Relaxed structures: Fm-3m NaCl(100) on F-43m CuI(100)

5 cells of NaCl(100) on 4 of CuI(100), with [031] along [01-1]; the film is strained by −3.6% and −3.6% in the plane and +1.6% along its normal. The learned potential PET-MAD placed the film on the substrate, for up to three pairs of terminations. DFT then relaxed up to 6 Å on each side of the interface, with the rest of the substrate held and the rest of the film rigid, and the same atoms of each slab alone.

The interface (35 Cl, 28 Cu, 28 I and 35 Na atoms), relaxed in r2SCAN+rVV10:
126
Lattice="0 8.4643 0 -8.4643 0 0 0 0 51.84" pbc="T T F"
I -0.122 2.044 6.684
I -4.119 2.051 6.696
I -8.351 6.283 6.696
I -4.354 6.276 6.684
Cu -6.356 2.864 7.494
Cu -2.124 7.096 7.494
Cu -8.445 4.154 8.179
Cu -4.258 4.161 8.185
Cu -4.213 8.387 8.179
Cu -0.026 8.394 8.185
I -6.352 4.225 9.84
I -2.119 4.219 9.784
I -6.351 8.451 9.784
I -2.12 8.457 9.84
Cu -6.348 2.116 11.308
Cu -2.116 2.116 11.308
Cu -6.348 6.348 11.308
Cu -2.116 6.348 11.308
I -4.232 2.116 12.804
I 0 2.116 12.804
I -4.232 6.348 12.804
I 0 6.348 12.804
Cu -4.232 0 14.301
Cu 0 0 14.301
Cu -4.232 4.232 14.301
Cu 0 4.232 14.301
I -6.348 0 15.797
I -2.116 0 15.797
I -6.348 4.232 15.797
I -2.116 4.232 15.797
Cu -6.348 2.116 17.293
Cu -2.116 2.116 17.293
Cu -6.348 6.348 17.293
Cu -2.116 6.348 17.293
I -4.232 2.116 18.79
I 0 2.116 18.79
I -4.232 6.348 18.79
I 0 6.348 18.79
Cu -4.232 0 20.286
Cu 0 0 20.286
Cu -4.232 4.232 20.286
Cu 0 4.232 20.286
I -2.123 0.004 21.772
I -6.356 4.196 21.785
I -2.109 4.25 21.782
I -6.342 8.458 21.768
Cu -2.177 2.127 23.252
Cu -6.292 6.341 23.266
Cu -2.067 6.367 23.282
Cu -6.354 2.059 23.36
I -0.073 1.792 24.75
I -4.25 2.439 24.797
I -8.393 6.302 24.793
I -4.189 6.405 24.785
Cu -5.046 0.177 25.485
Cu -8.08 4.037 25.729
Cl -5.933 0.281 27.677
Na -0.06 1.078 27.985
Na -5.032 2.834 28.043
Cl -7.631 3.685 27.988
Na -6.805 6.237 28.09
Cl -2.537 1.957 28.228
Na -1.788 4.524 28.232
Na -3.373 7.864 28.163
Cl -4.303 5.361 28.332
Cl -0.873 7.027 28.307
Cl -8.455 1.133 30.922
Cl -5.125 2.781 30.934
Na -5.955 0.262 31.034
Na -2.555 1.957 30.988
Na -7.638 3.67 30.997
Cl -1.706 4.495 31.027
Na -4.263 5.333 31.041
Cl -6.803 6.207 30.97
Na -0.885 7.06 31.028
Cl -3.438 7.895 31.003
Cl -5.953 0.269 33.82
Na -0.028 1.115 33.82
Cl -2.567 1.962 33.82
Na -5.106 2.808 33.82
Cl -7.646 3.655 33.82
Na -1.721 4.501 33.82
Cl -4.26 5.347 33.82
Na -6.799 6.194 33.82
Cl -0.874 7.04 33.82
Na -3.413 7.887 33.82
Na -5.953 0.269 36.64
Cl -0.028 1.115 36.64
Na -2.567 1.962 36.64
Cl -5.106 2.808 36.64
Na -7.646 3.655 36.64
Cl -1.721 4.501 36.64
Na -4.26 5.347 36.64
Cl -6.799 6.194 36.64
Na -0.874 7.04 36.64
Cl -3.413 7.887 36.64
Cl -5.953 0.269 39.459
Na -0.028 1.115 39.459
Cl -2.567 1.962 39.459
Na -5.106 2.808 39.459
Cl -7.646 3.655 39.459
Na -1.721 4.501 39.459
Cl -4.26 5.347 39.459
Na -6.799 6.194 39.459
Cl -0.874 7.04 39.459
Na -3.413 7.887 39.459
Na -5.945 0.271 42.299
Cl -0.021 1.117 42.264
Na -2.559 1.964 42.299
Cl -5.1 2.809 42.264
Na -7.638 3.657 42.299
Cl -1.714 4.502 42.264
Na -4.252 5.35 42.299
Cl -6.793 6.195 42.264
Na -0.866 7.043 42.299
Cl -3.407 7.888 42.264
Na -0.021 1.116 45.028
Na -5.1 2.809 45.028
Na -1.714 4.502 45.028
Na -6.793 6.195 45.028
Na -3.407 7.888 45.028
Cl -5.946 0.27 45.153
Cl -2.561 1.962 45.153
Cl -7.639 3.655 45.153
Cl -4.253 5.348 45.153
Cl -0.868 7.041 45.153

The strained slab of Fm-3m NaCl(100) alone (35 Cl and 35 Na atoms), relaxed in r2SCAN+rVV10:
70
Lattice="0 8.4643 0 -8.4643 0 0 0 0 30.24" pbc="T T F"
Cl -5.955 0.25 6.611
Cl -2.568 1.943 6.611
Cl -7.647 3.636 6.612
Cl -4.261 5.328 6.613
Cl -0.875 7.021 6.61
Na -0.029 1.099 6.736
Na -5.109 2.791 6.737
Na -1.722 4.483 6.734
Na -6.801 6.175 6.734
Na -3.415 7.869 6.73
Na -5.957 0.25 9.452
Cl -0.033 1.097 9.497
Na -2.572 1.944 9.459
Cl -5.111 2.789 9.497
Na -7.649 3.636 9.454
Cl -1.726 4.483 9.495
Na -4.266 5.33 9.455
Cl -6.804 6.175 9.493
Na -0.877 7.022 9.451
Cl -3.418 7.868 9.491
Cl -5.961 0.251 12.298
Na -0.036 1.097 12.298
Cl -2.576 1.943 12.298
Na -5.115 2.79 12.298
Cl -7.654 3.636 12.298
Na -1.729 4.483 12.298
Cl -4.268 5.329 12.298
Na -6.808 6.176 12.298
Cl -0.883 7.022 12.298
Na -3.422 7.868 12.298
Na -5.961 0.251 15.117
Cl -0.036 1.097 15.117
Na -2.576 1.943 15.117
Cl -5.115 2.79 15.117
Na -7.654 3.636 15.117
Cl -1.729 4.483 15.117
Na -4.268 5.329 15.117
Cl -6.808 6.176 15.117
Na -0.883 7.022 15.117
Cl -3.422 7.868 15.117
Cl -5.961 0.251 17.937
Na -0.036 1.097 17.937
Cl -2.576 1.943 17.937
Na -5.115 2.79 17.937
Cl -7.654 3.636 17.937
Na -1.729 4.483 17.937
Cl -4.268 5.329 17.937
Na -6.808 6.176 17.937
Cl -0.883 7.022 17.937
Na -3.422 7.868 17.937
Cl -0.03 1.098 20.741
Cl -5.109 2.791 20.741
Cl -1.723 4.484 20.741
Cl -6.801 6.177 20.741
Cl -3.416 7.87 20.741
Na -5.954 0.253 20.776
Na -2.568 1.946 20.776
Na -7.646 3.639 20.776
Na -4.261 5.332 20.776
Na -0.875 7.024 20.776
Na -0.03 1.098 23.505
Na -5.108 2.791 23.505
Na -1.722 4.484 23.505
Na -6.801 6.177 23.505
Na -3.415 7.87 23.505
Cl -5.955 0.251 23.63
Cl -2.569 1.944 23.63
Cl -7.648 3.637 23.63
Cl -4.262 5.33 23.63
Cl -0.876 7.023 23.63

The interface (35 Cl, 28 Cu, 28 I and 35 Na atoms), relaxed in r2SCAN+rVV10:
126
Lattice="0 8.4643 0 -8.4643 0 0 0 0 56" pbc="T T F"
I -0.016 2.108 6.996
I -4.248 6.34 6.996
Cu -0.004 0.801 9.099
Cu -0.004 3.424 9.094
Cu -4.236 5.033 9.099
Cu -4.236 7.657 9.094
I -6.351 0.002 10.316
I -6.354 4.23 10.316
I -2.119 4.234 10.316
I -2.121 8.462 10.316
Cu -6.338 2.115 11.822
Cu -2.122 2.115 11.818
Cu -6.355 6.347 11.818
Cu -2.106 6.347 11.822
I -4.232 2.116 13.322
I 0 2.116 13.322
I -4.232 6.348 13.322
I 0 6.348 13.322
Cu -4.232 0 14.818
Cu 0 0 14.818
Cu -4.232 4.232 14.818
Cu 0 4.232 14.818
I -6.348 0 16.314
I -2.116 0 16.314
I -6.348 4.232 16.314
I -2.116 4.232 16.314
Cu -6.348 2.116 17.811
Cu -2.116 2.116 17.811
Cu -6.348 6.348 17.811
Cu -2.116 6.348 17.811
I -4.232 2.116 19.307
I 0 2.116 19.307
I -4.232 6.348 19.307
I 0 6.348 19.307
Cu -4.232 0 20.803
Cu 0 0 20.803
Cu -4.232 4.232 20.803
Cu 0 4.232 20.803
I -6.348 0 22.299
I -2.116 0 22.299
I -6.348 4.232 22.299
I -2.116 4.232 22.299
Cu -6.348 2.125 23.797
Cu -2.107 2.111 23.807
Cu -6.354 6.343 23.8
Cu -2.127 6.356 23.8
I -8.456 2.068 25.312
I -4.233 2.113 25.304
I -0.008 6.31 25.295
I -4.241 6.359 25.3
Cu -5.05 0.014 26.524
Cu -3.425 4.232 26.491
Cu -0.819 4.174 26.497
Cu -7.666 8.405 26.531
I -2.124 4.31 28.59
I -6.353 8.378 28.621
Cl -6.263 3.796 31.94
Cl -4.57 0.405 32.003
Cl -1.188 2.102 31.974
Cl -2.885 5.491 32.043
Cl -7.965 7.18 31.989
Na -7.113 1.262 32.069
Na -3.728 2.945 32.08
Na -0.338 4.64 32.096
Na -5.425 6.333 32.08
Na -2.033 8.029 32.1
Na -4.579 0.403 34.843
Na -1.191 2.099 34.827
Na -6.267 3.79 34.819
Na -7.962 7.179 34.84
Cl -7.116 1.255 34.853
Cl -3.731 2.942 34.859
Cl -0.341 4.636 34.863
Na -2.884 5.484 34.855
Cl -5.427 6.328 34.861
Cl -2.036 8.025 34.87
Cl -4.578 0.403 37.679
Na -7.117 1.25 37.679
Cl -1.192 2.096 37.679
Na -3.732 2.942 37.679
Cl -6.271 3.789 37.679
Na -0.346 4.635 37.679
Cl -2.885 5.482 37.679
Na -5.425 6.328 37.679
Cl -7.964 7.175 37.679
Na -2.039 8.021 37.679
Na -4.578 0.403 40.498
Cl -7.117 1.25 40.498
Na -1.192 2.096 40.498
Cl -3.732 2.942 40.498
Na -6.271 3.789 40.498
Cl -0.346 4.635 40.498
Na -2.885 5.482 40.498
Cl -5.425 6.328 40.498
Na -7.964 7.175 40.498
Cl -2.039 8.021 40.498
Cl -4.578 0.403 43.318
Na -7.117 1.25 43.318
Cl -1.192 2.096 43.318
Na -3.732 2.942 43.318
Cl -6.271 3.789 43.318
Na -0.346 4.635 43.318
Cl -2.885 5.482 43.318
Na -5.425 6.328 43.318
Cl -7.964 7.175 43.318
Na -2.039 8.021 43.318
Cl -7.111 1.251 46.123
Cl -3.725 2.944 46.123
Cl -0.34 4.637 46.123
Cl -5.418 6.33 46.123
Cl -2.033 8.022 46.123
Na -4.57 0.406 46.158
Na -1.185 2.099 46.158
Na -6.263 3.791 46.158
Na -2.877 5.484 46.158
Na -7.956 7.177 46.158
Na -7.111 1.251 48.886
Na -3.725 2.943 48.886
Na -0.339 4.636 48.886
Na -5.418 6.329 48.886
Na -2.032 8.022 48.886
Cl -4.572 0.404 49.011
Cl -1.186 2.097 49.011
Cl -6.265 3.789 49.011
Cl -2.879 5.482 49.011
Cl -7.957 7.175 49.011
